Relaxed point defects in InSbO4 (P21/c)

Each is one defect in a periodic cell, named by the atoms that it adds and removes. Nearby atoms may have rearranged, and its site needn't be the most stable one. Unless it was free, the lattice is the bulk crystal's, which may come from another functional.

One O vacancy (In12O47Sb12, charge +2), loosely relaxed in r2SCAN:
71
Lattice="0 9.6028 0 7.8177 4.8014 -5.3008 -9.4456 0 -5.3112" pbc="T T T"
O 0.005 13.481 -9.62
O 1.31 11.05 -8.862
O 1.227 6.213 -8.813
O -1.438 10.394 -8.641
Sb 0.212 9.619 -7.962
In -2.669 11.971 -7.971
Sb 0.442 4.668 -7.871
Sb -5.512 4.775 -7.94
In 3.095 7.234 -7.913
In -2.791 7.368 -7.885
O -3.901 3.948 -7.254
O 1.856 8.833 -7.286
O -3.967 8.879 -7.21
O 2.014 13.527 -7.182
O -0.928 3.493 -7.071
O -0.909 8.167 -7.104
O -6.702 3.42 -7.032
O -6.721 8.271 -7.012
O -5.405 5.832 -6.214
O 0.379 5.792 -6.242
O 6.102 5.795 -6.245
O -2.358 6.264 -6.153
O -5.497 10.647 -6.213
O 0.307 10.637 -6.234
O 6.107 10.644 -6.225
O 3.333 6.382 -5.974
O -8.238 6.474 -5.971
O -2.439 11.222 -6.006
O 3.344 11.156 -5.998
O -8.275 1.596 -5.915
Sb -6.602 2.422 -5.299
Sb -0.813 2.403 -5.291
In -3.67 4.739 -5.313
In -9.441 4.811 -5.313
Sb -6.565 7.202 -5.323
Sb -0.815 7.184 -5.339
Sb 4.97 7.178 -5.295
In 2.069 9.601 -5.309
In -3.75 9.692 -5.275
Sb 4.947 12.009 -5.31
In 2.104 4.802 -5.229
O 0.821 7.988 -4.669
O -4.953 3.169 -4.591
O 0.809 3.224 -4.607
O 6.629 7.958 -4.586
O -5.022 8.1 -4.574
O 6.573 12.87 -4.592
O -7.689 3.828 -4.408
O -1.949 3.761 -4.373
O 3.82 3.771 -4.362
O -2.008 8.551 -4.448
O 3.817 8.555 -4.342
O 5.129 6.139 -3.55
O -0.695 6.154 -3.619
O -0.723 10.965 -3.583
O 5.042 10.986 -3.578
O -3.441 5.606 -3.397
O -3.506 0.831 -3.33
O 2.335 5.639 -3.306
O 2.234 10.423 -3.344
Sb -1.828 4.8 -2.651
In -4.668 7.129 -2.674
In 1.045 7.181 -2.695
Sb -1.877 9.587 -2.699
Sb 3.862 9.644 -2.651
In 0.996 2.392 -2.634
O -0.234 8.744 -2.085
O -0.198 4.002 -1.954
O -2.965 8.204 -1.752
O -2.964 3.436 -1.705
In 0.022 9.484 -0.183

One O vacancy (In12O47Sb12, charge +1, atomic moments summing to 0.7 μB), relaxed in r2SCAN:
71
Lattice="0 9.6028 0 7.8177 4.8014 -5.3008 -9.4456 0 -5.3112" pbc="T T T"
O 1.336 6.219 -8.864
O 1.329 11.013 -8.874
O -1.433 10.393 -8.641
Sb 0.219 9.615 -7.96
Sb -5.52 4.785 -7.95
Sb 0.247 4.797 -7.914
In 3.098 7.223 -7.931
In -2.746 7.328 -7.902
In -2.673 11.967 -7.944
O -3.903 3.967 -7.259
O 1.857 8.817 -7.273
O 1.853 13.574 -7.257
O -3.946 8.85 -7.231
O -0.899 8.172 -7.09
O -6.696 3.422 -7.037
O -0.963 3.438 -7.026
O -6.695 8.244 -7.042
O -5.416 5.831 -6.227
O 0.381 5.832 -6.175
O 6.115 5.801 -6.232
O -5.471 10.643 -6.23
O 0.306 10.623 -6.227
O 6.094 10.637 -6.21
O -2.363 6.29 -6.118
O -8.21 6.409 -6.008
O 3.344 6.367 -5.986
O -2.452 11.182 -5.981
O 3.323 11.188 -5.993
O -8.247 1.6 -5.923
Sb -6.571 2.425 -5.3
Sb -0.823 2.398 -5.291
In -9.435 4.804 -5.313
In -3.676 4.783 -5.306
In 2.094 4.77 -5.29
Sb -6.573 7.203 -5.321
Sb -0.802 7.196 -5.314
Sb 4.968 7.179 -5.299
In 2.068 9.613 -5.308
In -3.747 9.654 -5.273
Sb 4.95 12.012 -5.304
O -4.925 3.205 -4.611
O 0.809 3.208 -4.6
O -4.968 8.039 -4.61
O 0.808 8.04 -4.624
O 6.628 7.962 -4.592
O 6.575 12.86 -4.581
O -7.688 3.814 -4.402
O -1.96 3.767 -4.363
O 3.818 3.772 -4.371
O -7.755 8.611 -4.395
O -1.995 8.553 -4.426
O 3.824 8.566 -4.365
O 5.125 6.145 -3.557
O -0.705 6.174 -3.585
O -0.716 10.962 -3.573
O 5.046 10.983 -3.576
O -3.454 5.641 -3.369
O -3.489 0.821 -3.325
O 2.33 5.629 -3.349
O 2.255 10.429 -3.342
In -4.725 7.189 -2.657
In 1.054 7.176 -2.689
Sb -1.862 9.585 -2.681
Sb 3.879 9.628 -2.654
In 1.001 2.393 -2.631
Sb -1.842 4.81 -2.648
O -0.219 3.991 -1.951
O -0.234 8.736 -2.036
O -2.973 3.436 -1.708
O -2.988 8.225 -1.736
In 0.041 9.502 -0.129

One Sb vacancy (In12O48Sb11, charge -5), loosely relaxed in r2SCAN:
71
Lattice="0 9.6028 0 7.8177 4.8014 -5.3008 -9.4456 0 -5.3112" pbc="T T T"
In -1.668 9.656 -10.559
O 1.433 10.955 -8.861
O -1.903 5.293 -8.658
O -1.343 10.565 -8.64
In -2.122 12.677 -8.112
In -2.641 7.053 -7.957
Sb 0.218 9.604 -7.957
In 3.076 12.156 -7.956
In 2.555 6.528 -7.801
O 2.337 4.312 -7.256
O 1.779 8.643 -7.273
O -3.897 8.726 -7.293
O -3.947 3.961 -7.242
O -6.668 3.439 -7.057
O -6.643 8.199 -7.11
O -0.997 8.253 -7.053
O -0.649 3.492 -6.799
O -5.427 10.627 -6.281
O -5.427 5.824 -6.216
O 6.055 5.816 -6.221
O 0.344 10.559 -6.192
O 6.035 10.567 -6.176
O -8.211 1.665 -6.051
O 0.486 6.044 -6.111
O -8.128 6.228 -6.118
O -2.446 11.237 -6.078
O 3.293 11.205 -6.01
O -2.44 6.356 -5.933
O 3.278 6.453 -5.855
In 2.104 9.552 -5.355
In -3.65 9.662 -5.374
In -9.3 0.053 -5.284
Sb -6.542 2.435 -5.314
In 1.92 4.75 -5.328
Sb -6.605 7.214 -5.307
Sb -0.776 7.193 -5.307
Sb 4.953 7.233 -5.348
Sb -0.839 11.972 -5.3
Sb 4.929 11.975 -5.255
In -3.731 4.744 -5.238
O -4.942 8.051 -4.68
O 6.605 12.753 -4.748
O 0.83 3.139 -4.563
O 6.588 8.004 -4.592
O -4.935 3.169 -4.534
O 0.746 8.179 -4.495
O -7.867 8.363 -4.502
O -7.726 3.848 -4.421
O 3.828 3.789 -4.381
O -1.954 8.583 -4.396
O 3.847 8.64 -4.427
O -1.955 3.78 -4.332
O -6.735 1.314 -3.814
O 4.912 6.279 -3.554
O -0.714 10.968 -3.556
O 5.062 10.974 -3.576
O -0.739 6.208 -3.503
O -3.435 0.842 -3.37
O 2.306 10.426 -3.365
O 2.233 5.559 -3.349
O -3.485 5.681 -3.32
In 1.032 2.402 -2.651
Sb 3.905 4.821 -2.663
In 1.032 7.204 -2.651
Sb 3.954 9.619 -2.68
Sb -1.891 4.788 -2.622
Sb -1.842 9.586 -2.638
O -0.168 8.848 -1.953
O -0.242 3.981 -1.937
O -2.997 3.433 -1.725
O -2.849 8.128 -1.747

One In vacancy (In11O48Sb12, charge -3), loosely relaxed in r2SCAN:
71
Lattice="0 9.6028 0 7.8177 4.8014 -5.3008 -9.4456 0 -5.3112" pbc="T T T"
O 0.132 13.253 -9.597
O 1.401 6.16 -8.893
O 1.437 10.911 -8.884
O -1.37 10.455 -8.656
O -1.414 5.603 -8.603
In -2.578 12.133 -8.053
Sb 0.186 4.809 -8.033
In -2.614 7.138 -8.015
Sb -5.505 9.578 -7.957
Sb 0.235 9.602 -7.959
In 3.088 12.039 -7.94
O -3.935 3.994 -7.263
O -3.888 8.725 -7.268
O 1.839 8.747 -7.251
O 1.813 13.595 -7.242
O -6.683 3.446 -7.061
O -0.91 3.451 -6.989
O -6.642 8.208 -7.042
O -0.933 8.265 -7.019
O -5.425 5.845 -6.224
O 0.323 5.843 -6.233
O -5.38 10.615 -6.235
O 0.367 10.647 -6.237
O 6.085 10.632 -6.248
O -2.422 11.195 -6.06
O -8.17 1.582 -5.955
O -8.136 6.305 -6.025
O -2.451 6.397 -5.985
O 3.285 6.388 -5.996
O 3.335 11.176 -5.99
Sb -6.581 2.378 -5.33
Sb -0.813 2.4 -5.306
In -3.713 4.819 -5.311
In 2.007 4.816 -5.28
Sb -6.578 7.225 -5.285
Sb -0.813 7.202 -5.306
Sb 4.954 7.179 -5.327
In -3.632 9.587 -5.331
In 2.088 9.584 -5.301
Sb 4.957 12.026 -5.281
O 6.544 12.823 -4.657
O -4.961 3.229 -4.621
O 0.797 3.208 -4.552
O -4.91 8.017 -4.615
O 0.826 8.007 -4.626
O 6.512 8.098 -4.587
O -7.711 3.771 -4.363
O -1.991 3.757 -4.374
O 3.755 3.79 -4.377
O -1.947 8.562 -4.378
O 3.801 8.559 -4.387
O -0.693 6.14 -3.592
O 5.017 6.196 -3.57
O -0.714 10.953 -3.623
O 5.057 10.958 -3.55
O -3.438 0.808 -3.37
O -3.464 5.656 -3.36
O 2.263 5.679 -3.343
O 2.311 10.409 -3.349
In -4.714 2.364 -2.671
Sb -1.861 4.802 -2.652
Sb 3.881 4.825 -2.654
In 0.954 2.271 -2.559
In 0.988 7.265 -2.597
Sb -1.81 9.594 -2.579
O -0.254 3.95 -1.956
O -0.211 8.801 -2.008
O -3.062 3.492 -1.727
O -3.025 8.242 -1.719
O -1.758 1.15 -1.015
In 0.001 4.801 0

One In vacancy (In11O48Sb12, charge -2, atomic moments summing to 0.8 μB), loosely relaxed in r2SCAN:
71
Lattice="0 9.6028 0 7.8177 4.8014 -5.3008 -9.4456 0 -5.3112" pbc="T T T"
O 0.141 13.261 -9.59
O 1.403 6.163 -8.888
O 1.432 10.912 -8.887
O -1.372 10.453 -8.66
O -1.378 5.647 -8.628
Sb 0.231 4.789 -8.021
In -2.638 7.185 -8.007
Sb -5.522 9.591 -7.954
Sb 0.234 9.604 -7.957
In -2.592 12.1 -8.049
O -3.922 3.986 -7.27
O -3.903 8.745 -7.265
O 1.832 8.751 -7.24
O 1.835 13.576 -7.231
O -6.689 3.446 -7.044
O -0.93 3.475 -7.004
O -6.655 8.214 -7.037
O -0.938 8.268 -7.017
O 6.092 10.642 -6.252
O -5.418 5.842 -6.232
O 0.339 5.849 -6.244
O -5.389 10.63 -6.234
O 0.362 10.659 -6.242
O -2.418 11.195 -6.054
O -8.145 6.323 -6.017
O -2.429 6.369 -6.024
O 3.289 6.383 -5.992
O 3.332 11.17 -5.998
O -8.169 1.555 -5.936
Sb -6.571 2.392 -5.319
Sb -0.812 2.404 -5.307
In -9.445 4.806 -5.31
In -3.703 4.81 -5.315
In 2.018 4.81 -5.279
Sb -6.573 7.222 -5.284
Sb -0.811 7.202 -5.309
Sb 4.95 7.18 -5.328
In -3.643 9.596 -5.33
In 2.078 9.595 -5.294
Sb 4.947 12.014 -5.284
O -4.955 3.233 -4.609
O 0.793 3.212 -4.555
O -4.912 8.02 -4.618
O 0.812 8.026 -4.604
O 6.52 8.086 -4.597
O 6.526 12.838 -4.649
O -1.986 3.749 -4.37
O -7.717 3.764 -4.36
O 3.756 3.772 -4.372
O -1.964 8.552 -4.377
O 3.792 8.56 -4.378
O -0.684 6.134 -3.601
O 5.03 6.189 -3.572
O -0.701 10.938 -3.614
O 5.055 10.95 -3.562
O -3.454 0.824 -3.378
O -3.451 5.655 -3.373
O 2.275 5.661 -3.342
O 2.29 10.417 -3.334
In -4.715 2.38 -2.655
Sb -1.854 4.801 -2.654
Sb 3.892 4.811 -2.654
In -4.719 7.222 -2.653
In 0.957 2.298 -2.558
In 1.007 7.231 -2.608
Sb -1.844 9.608 -2.593
O -0.243 8.761 -2.028
O -0.25 3.952 -1.948
O -3.053 3.494 -1.723
O -3.023 8.241 -1.719
O -1.765 1.142 -1.025

One interstitial O atom (In12O49Sb12, charge -2), loosely relaxed in r2SCAN:
73
Lattice="0 9.6028 0 7.8177 4.8014 -5.3008 -9.4456 0 -5.3112" pbc="T T T"
In -1.595 14.39 -10.591
O 1.35 10.998 -8.867
O -1.563 5.496 -8.604
O -1.392 10.4 -8.65
O 0.774 6.716 -8.372
In 2.956 7.028 -7.99
In -2.664 7.198 -7.95
Sb 0.246 9.536 -7.996
In 3.087 12.011 -7.958
Sb -5.537 4.776 -7.944
Sb 0.197 4.898 -7.929
In -2.672 11.975 -7.945
O -3.896 3.984 -7.256
O 1.928 8.841 -7.284
O 1.881 13.682 -7.297
O -3.918 8.763 -7.239
O -0.879 3.401 -7.049
O -6.73 3.496 -6.99
O -6.657 8.321 -7.003
O -0.957 8.26 -6.984
O -5.219 11 -6.701
O -5.43 5.85 -6.266
O 0.351 10.617 -6.261
O 6.148 5.836 -6.218
O -8.109 1.512 -6.003
O 0.226 5.691 -6.04
O 3.332 6.333 -6.007
O -8.18 6.443 -6.005
O -2.446 6.371 -5.994
O -2.406 11.164 -5.994
O 3.343 11.199 -6.022
Sb -6.461 2.284 -5.27
In -9.413 4.814 -5.324
In -3.712 4.828 -5.285
In 2.071 4.777 -5.29
Sb -6.54 7.233 -5.292
Sb -0.836 7.191 -5.27
Sb 4.955 7.186 -5.333
In 2.067 9.61 -5.338
In -3.804 9.698 -5.268
Sb -0.776 11.987 -5.324
Sb 4.986 12.002 -5.347
O -4.803 7.839 -4.665
O 0.866 3.178 -4.617
O -4.951 3.305 -4.555
O 0.812 8.027 -4.619
O 6.562 8.034 -4.604
O 6.577 12.828 -4.606
O -7.653 3.856 -4.498
O -5.606 0.732 -4.401
O 3.806 3.716 -4.352
O -1.912 3.774 -4.399
O 3.774 8.521 -4.395
O -1.968 8.577 -4.37
O -7.702 8.584 -4.339
O 5.195 10.838 -3.765
O 5.041 6.156 -3.595
O -0.59 10.942 -3.596
O -0.697 6.197 -3.521
O 2.302 5.629 -3.356
O 2.322 10.425 -3.412
O -3.281 0.953 -3.321
O -3.424 5.644 -3.34
Sb -1.835 4.769 -2.658
In 1.086 7.224 -2.664
Sb -1.776 9.613 -2.664
Sb 3.97 9.626 -2.724
In 1.106 2.395 -2.636
O -0.218 3.932 -1.954
O -0.185 8.768 -1.942
O -3.004 3.427 -1.73
O -2.975 8.27 -1.734
O -1.679 5.846 -0.976

One interstitial O atom (In12O49Sb12, charge -1, atomic moments summing to 0.9 μB), loosely relaxed in r2SCAN:
73
Lattice="0 9.6028 0 7.8177 4.8014 -5.3008 -9.4456 0 -5.3112" pbc="T T T"
O 0.067 13.319 -9.61
O 1.368 10.971 -8.891
O -1.388 10.384 -8.651
O -1.46 5.577 -8.632
O 1.037 6.568 -8.267
Sb -5.519 4.808 -7.967
In -2.64 7.219 -7.954
Sb 0.254 9.564 -7.983
In 3.093 11.989 -7.956
Sb 0.19 4.82 -7.893
In 3.092 7.187 -7.947
In -2.686 11.955 -7.95
O -3.904 3.978 -7.263
O 1.938 8.883 -7.279
O 1.856 13.603 -7.273
O -3.912 8.764 -7.238
O -0.932 3.389 -7.04
O -6.721 3.506 -7.037
O -0.871 8.19 -7.034
O -6.665 8.325 -6.995
O -5.2 10.945 -6.635
O -5.423 5.852 -6.26
O 6.135 5.832 -6.228
O 0.328 10.615 -6.247
O -8.131 1.555 -6.026
O 0.195 5.652 -6.024
O 3.352 6.346 -5.998
O -8.171 6.411 -6.02
O -2.454 6.402 -5.995
O -2.43 11.164 -5.984
O 3.35 11.194 -6.011
Sb -6.479 2.377 -5.371
In -9.408 4.804 -5.328
In -3.69 4.83 -5.306
In 2.075 4.788 -5.299
Sb -6.553 7.226 -5.296
Sb -0.826 7.192 -5.275
Sb 4.97 7.184 -5.315
In -9.401 9.595 -5.301
In 2.063 9.627 -5.317
In -3.814 9.694 -5.267
Sb -0.801 11.989 -5.314
Sb 4.986 12.01 -5.341
O 0.85 3.175 -4.627
O -4.938 3.277 -4.582
O -4.851 7.912 -4.646
O 0.825 8.02 -4.631
O 6.573 8.038 -4.606
O 6.578 12.84 -4.599
O -5.859 0.738 -4.481
O 3.814 3.742 -4.366
O -7.668 3.776 -4.443
O -1.928 3.777 -4.388
O 3.781 8.523 -4.393
O -1.958 8.598 -4.395
O 5.172 10.862 -3.737
O 5.078 6.166 -3.584
O -0.65 10.962 -3.584
O -0.707 6.222 -3.518
O 2.316 5.65 -3.366
O 2.326 10.434 -3.39
O -3.389 0.883 -3.322
O -3.439 5.627 -3.346
In 1.068 2.394 -2.66
Sb -1.823 4.798 -2.658
In 1.08 7.23 -2.664
Sb -1.805 9.606 -2.668
Sb 3.97 9.611 -2.726
O -0.205 3.96 -1.967
O -0.191 8.782 -1.956
O -2.972 3.434 -1.723
O -2.973 8.25 -1.748
O -1.681 5.847 -0.962

One interstitial Sb atom (In12O48Sb13, charge +5), loosely relaxed in r2SCAN:
73
Lattice="0 9.6028 0 7.8177 4.8014 -5.3008 -9.4456 0 -5.3112" pbc="T T T"
O -2.68 8.003 -9.807
Sb -1.074 7.206 -9.091
O 1.4 11.09 -8.9
O 0.93 6.409 -8.822
O -1.341 10.473 -8.675
O -1.523 5.407 -8.62
In -2.685 11.957 -7.957
Sb 0.272 4.653 -7.926
Sb 0.297 9.772 -7.933
In 3.13 7.23 -7.845
O 2.01 13.661 -7.405
O -3.929 3.931 -7.269
O -0.864 8.101 -7.326
O 1.889 8.87 -7.329
O -3.772 9.125 -7.338
O -6.378 8.064 -7.182
O -6.658 3.306 -7.103
O -0.826 12.889 -7.109
In -3.888 7.155 -7.017
O 0.308 5.735 -6.251
O -5.399 5.746 -6.242
O 6.153 5.751 -6.156
O -5.558 10.483 -6.151
O 5.981 10.567 -6.215
O -8.188 6.575 -6.055
O 0.269 10.531 -6.15
O -2.383 6.246 -6.022
O 3.264 11.244 -6.033
O -2.464 11.322 -5.964
O 3.334 6.415 -5.926
O -8.335 1.728 -5.692
Sb -6.447 2.391 -5.403
In -3.592 4.576 -5.278
In 2.093 4.78 -5.346
Sb -0.808 7.14 -5.317
Sb -6.526 7.233 -5.345
Sb 5.018 7.155 -5.28
In 2.116 9.608 -5.316
In -3.659 9.779 -5.26
Sb -0.771 11.996 -5.291
Sb 4.91 12 -5.349
O -4.745 7.907 -4.865
O 0.862 7.959 -4.757
O 0.881 3.173 -4.656
O 6.631 12.631 -4.656
O -4.877 3.061 -4.569
O -7.682 3.862 -4.453
O 3.886 3.855 -4.493
O -1.914 8.613 -4.502
O -7.561 8.686 -4.475
O -1.839 3.788 -4.385
O 3.964 8.656 -4.434
O -0.697 6.2 -3.566
O 5.03 6.205 -3.504
O -0.719 11.017 -3.545
O 4.929 11.132 -3.541
O -3.464 5.513 -3.372
O -3.481 0.808 -3.286
O 2.259 5.498 -3.326
O 2.192 10.352 -3.274
In -4.578 7.196 -2.753
In 1.14 7.205 -2.795
In 0.972 2.431 -2.654
Sb 3.905 4.701 -2.721
Sb -1.804 4.783 -2.657
Sb -1.806 9.594 -2.683
Sb 3.914 9.683 -2.712
O -0.129 8.785 -2.089
O -0.162 4.042 -1.895
O -2.887 8.175 -1.802
O -2.866 3.344 -1.718
In -0.051 5.122 -0.058
In 0.03 9.305 -0.104

One interstitial Sb atom (In12O48Sb13, charge +3), loosely relaxed in r2SCAN:
73
Lattice="0 9.6028 0 7.8177 4.8014 -5.3008 -9.4456 0 -5.3112" pbc="T T T"
O 0.079 8.613 -9.639
O 1.277 11.029 -8.83
O -1.303 5.621 -8.67
O -1.546 10.346 -8.437
Sb 0.273 4.746 -7.968
In -2.737 6.958 -7.98
Sb 0.237 9.641 -7.963
In -2.654 12.241 -8.008
In 3.105 7.393 -7.855
In 3.08 11.905 -7.862
O -3.91 4.131 -7.268
O -3.969 8.681 -7.293
O 1.925 13.599 -7.295
O 1.836 8.89 -7.22
O -0.844 3.413 -7.074
O -6.711 3.469 -7.062
O -6.678 8.195 -7.031
O -0.91 8.171 -7.042
In -2.32 9.562 -6.377
O 0.36 5.805 -6.261
O -5.64 10.659 -6.303
O -5.488 5.808 -6.174
O 6.065 5.805 -6.185
O 6.028 10.611 -6.157
O 0.067 10.524 -6.145
O -8.282 1.699 -5.959
O -8.301 6.351 -5.951
O -2.442 6.391 -5.967
O 3.268 6.468 -5.961
O 3.264 11.195 -5.912
O -2.544 11.533 -5.946
Sb -6.651 2.52 -5.359
Sb -0.806 2.546 -5.26
In -3.721 4.817 -5.269
In 2.12 4.822 -5.318
Sb -6.667 7.143 -5.324
Sb -0.775 7.1 -5.255
Sb 4.933 7.211 -5.299
Sb 4.918 12.013 -5.269
In 1.971 9.636 -5.221
In 7.711 9.582 -5.234
Sb -4.524 9.849 -4.729
O 6.575 12.855 -4.652
O -4.979 3.202 -4.605
O 0.88 3.21 -4.636
O 0.835 7.957 -4.623
O -5.04 7.956 -4.537
O 6.558 7.974 -4.547
O 3.809 3.802 -4.367
O -1.902 3.926 -4.387
O -7.701 8.582 -4.421
O -1.886 8.635 -4.431
O 3.793 8.619 -4.416
O -6.237 1.197 -3.742
O 4.971 6.187 -3.577
O -0.795 11.066 -3.561
O -0.744 6.226 -3.495
O 5.064 11.017 -3.507
O -3.526 5.573 -3.299
O 2.231 5.62 -3.336
O 2.234 10.419 -3.303
O -3.527 0.869 -3.078
Sb 3.888 9.587 -2.706
In 0.983 2.421 -2.646
Sb -1.851 4.835 -2.6
Sb 3.854 4.838 -2.646
In 1.021 7.2 -2.628
Sb -1.825 9.602 -2.622
O -0.167 8.84 -1.99
O -0.228 4.016 -1.933
O -2.958 8.174 -1.755
O -2.948 3.431 -1.721
In 0.025 0.026 -0.034

One interstitial Sb atom (In12O48Sb13, charge +4, atomic moments summing to 0.8 μB), loosely relaxed in r2SCAN:
73
Lattice="0 9.6028 0 7.8177 4.8014 -5.3008 -9.4456 0 -5.3112" pbc="T T T"
Sb -1.138 7.213 -9.061
O 1.405 11.091 -8.897
O 0.944 6.405 -8.811
O -1.341 10.471 -8.67
O -1.509 5.356 -8.625
In -2.673 11.962 -7.96
Sb 0.283 4.651 -7.93
In 3.108 7.218 -7.856
Sb 0.303 9.768 -7.926
O 2.02 13.651 -7.4
O -3.921 3.929 -7.277
O -0.839 8.125 -7.26
O 1.906 8.877 -7.325
O -3.774 9.123 -7.343
O -6.381 8.064 -7.183
O -6.655 3.308 -7.104
O -0.809 12.877 -7.103
In -3.876 7.149 -7.025
O -5.394 5.744 -6.242
O 0.312 5.728 -6.245
O 6.143 5.746 -6.163
O -5.557 10.491 -6.152
O 5.976 10.562 -6.217
O -8.185 6.563 -6.055
O 0.284 10.537 -6.14
O -2.378 6.242 -6.019
O 3.264 11.245 -6.033
O -2.461 11.321 -5.961
O 3.322 6.414 -5.932
O -8.344 1.727 -5.698
Sb -6.463 2.395 -5.39
Sb 4.911 11.997 -5.351
In -3.59 4.574 -5.284
In 2.088 4.778 -5.343
Sb -6.519 7.227 -5.348
Sb -0.798 7.153 -5.315
Sb 5.002 7.169 -5.299
In 2.116 9.611 -5.31
In -3.664 9.781 -5.261
Sb -0.763 11.996 -5.288
O -4.735 7.906 -4.869
O 0.878 7.96 -4.742
O 6.637 12.627 -4.667
O -4.871 3.062 -4.578
O 0.888 3.17 -4.642
O 6.709 8.041 -4.55
O 3.888 3.856 -4.501
O -1.918 8.619 -4.491
O -7.544 8.681 -4.486
O -1.83 3.796 -4.395
O -7.678 3.862 -4.445
O 3.935 8.664 -4.433
O -0.697 6.206 -3.562
O 5.026 6.205 -3.511
O -0.726 11.021 -3.54
O 4.932 11.132 -3.542
O -3.461 5.523 -3.382
O -3.49 0.803 -3.283
O 2.26 5.502 -3.329
O 2.187 10.361 -3.266
In -4.576 7.197 -2.756
In 1.142 7.204 -2.79
Sb 3.907 4.698 -2.725
Sb -1.808 4.784 -2.663
Sb -1.81 9.594 -2.68
Sb 3.908 9.687 -2.709
In 0.969 2.424 -2.637
O -0.127 8.784 -2.09
O -0.165 4.044 -1.906
O -2.885 8.167 -1.804
O -2.886 3.347 -1.749
In -0.052 5.111 -0.058
In 0.038 9.312 -0.107

One interstitial In atom (In13O48Sb12, charge +3), loosely relaxed in r2SCAN:
73
Lattice="0 9.6028 0 7.8177 4.8014 -5.3008 -9.4456 0 -5.3112" pbc="T T T"
In -1.331 7.249 -8.961
O 1.404 11.059 -8.895
O 1.147 6.315 -8.803
O -1.337 10.459 -8.677
O -1.468 5.284 -8.631
Sb 0.288 4.69 -7.951
In -2.624 11.995 -7.982
In 3.077 7.192 -7.881
Sb 0.294 9.706 -7.936
O 1.991 13.613 -7.366
O -3.908 3.932 -7.289
O 1.923 8.873 -7.32
O -3.776 9.108 -7.335
O -6.386 8.069 -7.163
O -6.65 3.327 -7.071
O -0.831 8.189 -7.139
O -0.782 12.891 -7.088
In -3.926 7.144 -6.999
O 6.033 10.61 -6.256
O -5.393 5.738 -6.244
O 0.322 5.749 -6.243
O 6.129 5.777 -6.18
O -5.537 10.535 -6.173
O 0.328 10.567 -6.174
O -8.177 6.511 -6.06
O -2.381 6.254 -6.039
O 3.305 11.218 -6.035
O -2.435 11.308 -5.983
O 3.33 6.407 -5.941
O -8.317 1.685 -5.803
Sb 4.94 12 -5.355
Sb -6.531 2.381 -5.331
In -3.588 4.558 -5.291
In 2.083 4.778 -5.339
Sb -6.535 7.204 -5.333
Sb -0.795 7.185 -5.344
Sb 4.99 7.204 -5.309
In 2.114 9.61 -5.314
In -3.677 9.8 -5.266
Sb -0.742 11.99 -5.298
O -4.748 7.899 -4.863
O 0.865 7.983 -4.712
O 6.635 12.681 -4.671
O -4.89 3.079 -4.605
O 0.892 3.17 -4.617
O 6.577 8.136 -4.617
O 3.872 3.824 -4.482
O -1.933 8.612 -4.472
O -7.528 8.654 -4.49
O -7.674 3.847 -4.42
O -1.836 3.777 -4.397
O 3.876 8.643 -4.411
O -0.696 6.205 -3.594
O -0.709 10.997 -3.557
O 4.977 11.105 -3.562
O 5.029 6.202 -3.513
O -3.449 5.548 -3.409
O -3.476 0.812 -3.294
O 2.275 5.515 -3.332
O 2.205 10.373 -3.284
In 1.124 7.199 -2.775
Sb 3.904 4.681 -2.718
Sb -1.809 4.793 -2.676
In -4.598 7.186 -2.744
Sb -1.809 9.594 -2.675
Sb 3.912 9.699 -2.701
In 0.979 2.399 -2.608
O -0.143 8.775 -2.056
O -0.17 4.039 -1.943
O -2.924 3.384 -1.758
O -2.911 8.192 -1.795
In -0.031 5.03 -0.062
In 0.057 9.391 -0.084

One interstitial In atom (In13O48Sb12, charge +1), loosely relaxed in r2SCAN:
73
Lattice="0 9.6028 0 7.8177 4.8014 -5.3008 -9.4456 0 -5.3112" pbc="T T T"
O -0.037 8.411 -9.554
O -0.011 13.41 -9.624
O 1.466 6.009 -8.836
O -1.346 5.725 -8.659
O -1.39 10.49 -8.648
In -2.659 7.198 -7.954
In -2.659 12 -7.954
Sb 0.177 4.795 -7.863
Sb 0.132 9.602 -7.804
O -3.925 3.915 -7.26
O -3.964 8.677 -7.251
O 1.787 8.734 -7.24
O 1.744 13.45 -7.201
O -6.78 8.393 -7.072
O -6.682 3.478 -6.953
O 4.768 8.323 -6.988
O 4.751 13.115 -6.997
O -1.033 3.525 -6.925
O -1.047 8.334 -6.895
O -5.267 6.009 -6.359
O -5.3 10.592 -6.29
O 0.397 5.921 -6.239
O 0.407 10.718 -6.205
O -8.213 1.388 -6.101
O 3.378 11.085 -6.056
O -8.02 6.276 -5.956
O -2.353 6.341 -6.027
O 3.343 6.328 -6.046
O -2.364 11.142 -6.026
In -3.448 4.722 -5.383
Sb -6.596 2.03 -5.289
Sb -0.787 2.391 -5.254
In -6.515 4.793 -5.272
In 2.059 4.808 -5.317
In 7.681 4.827 -5.254
Sb -0.787 7.201 -5.254
Sb 4.93 7.201 -5.342
Sb -6.539 7.563 -5.327
In -3.547 9.572 -5.344
In 2.084 9.59 -5.287
Sb 4.927 12.007 -5.338
In 7.635 9.658 -5.225
O -5.069 3.302 -4.649
O 0.796 8.076 -4.551
O 6.497 8.06 -4.572
O 6.499 12.866 -4.566
O 0.768 3.31 -4.547
O -4.922 8.207 -4.518
O 3.728 3.681 -4.387
O 3.742 8.479 -4.358
O -1.99 3.65 -4.284
O -1.992 8.481 -4.305
O 5.178 6.068 -3.7
O 5.161 10.883 -3.664
O -6.447 6.141 -3.64
O -0.634 6.081 -3.605
O -0.612 10.884 -3.599
O -3.389 0.913 -3.404
O -3.431 5.638 -3.428
O 2.344 5.673 -3.369
O 2.393 10.554 -3.401
Sb 3.991 4.804 -2.786
In -4.696 2.423 -2.669
In -4.703 7.18 -2.656
Sb 3.958 9.605 -2.735
In 1.029 2.423 -2.645
Sb -1.842 4.803 -2.641
In 1.016 7.169 -2.626
Sb -1.839 9.599 -2.649
O -0.247 3.958 -1.877
O -0.294 8.676 -1.89
O -1.69 1.115 -0.993
O -1.675 5.944 -0.996
